Relaxed structures: Im-3m Na(110) on Pm-3m LiTl(110)

4 cells of Na(110) on 3 of LiTl(110), with [1-10] along [1-11]; the film is strained by +0.4% and +0.4% in the plane and −0.1% along its normal. The learned potential PET-MAD placed the film on the substrate, for up to three pairs of terminations. DFT then relaxed up to 6 Å on each side of the interface, with the rest of the substrate held and the rest of the film rigid, and the same atoms of each slab alone.

The interface (Li15Na16Tl15), relaxed in r2SCAN+rVV10:
46
Lattice="3.4298 4.8504 0 -6.8595 4.8504 0 0 0 34.56" pbc="T T F"
Li -3.442 4.851 6.677
Li -0.012 4.852 6.677
Li 3.418 4.852 6.677
Tl -1.726 2.427 6.788
Tl 1.703 2.427 6.788
Tl -1.726 7.277 6.788
Tl -5.153 4.855 9.054
Tl -1.723 4.855 9.054
Tl 1.706 4.855 9.054
Li -0.007 2.429 9.242
Li -3.436 7.279 9.242
Li -0.007 7.279 9.242
Li 0 0 11.542
Tl -1.715 2.425 11.542
Tl 1.715 2.425 11.542
Li -3.43 4.85 11.542
Li 0 4.85 11.542
Tl -1.715 7.276 11.542
Tl -5.112 4.838 13.905
Tl 1.683 4.85 13.909
Li 0.037 2.409 13.966
Tl -1.712 4.839 13.952
Li -3.454 7.276 13.968
Li -0.008 7.265 13.992
Li -3.427 9.694 16.058
Li -3.453 4.739 16.232
Li 0.024 4.908 16.254
Tl -1.637 2.412 16.374
Tl -1.795 7.252 16.402
Tl -5.13 7.252 16.494
Na -3.4 9.559 18.949
Na 0.022 7.164 19.037
Na -0.001 3.44 19.079
Na -3.391 6.02 19.074
Na -1.695 4.723 22.087
Na 1.745 5.92 22.055
Na -5.123 7.147 22.094
Na -1.7 8.373 22.062
Na 0.029 3.52 25.112
Na -3.401 5.945 25.112
Na 0.029 7.158 25.112
Na -3.401 9.583 25.112
Na -1.686 4.737 28.063
Na 1.744 5.949 28.063
Na -5.115 7.162 28.063
Na -1.686 8.374 28.063

The strained slab of Im-3m Na(110) alone (Na16), relaxed in r2SCAN+rVV10:
16
Lattice="3.4298 4.8504 0 -6.8595 4.8504 0 0 0 22.4" pbc="T T F"
Na -0.002 7.113 6.638
Na -3.423 9.534 6.636
Na 0.01 3.466 6.726
Na -3.437 5.899 6.721
Na -1.709 4.712 9.7
Na 1.727 5.924 9.655
Na -5.135 7.137 9.706
Na -1.704 8.348 9.652
Na 0.029 3.53 12.649
Na -3.401 5.955 12.649
Na 0.029 7.168 12.649
Na -3.401 9.593 12.649
Na -1.686 4.746 15.6
Na 1.744 5.959 15.6
Na -5.116 7.171 15.6
Na -1.686 8.384 15.6
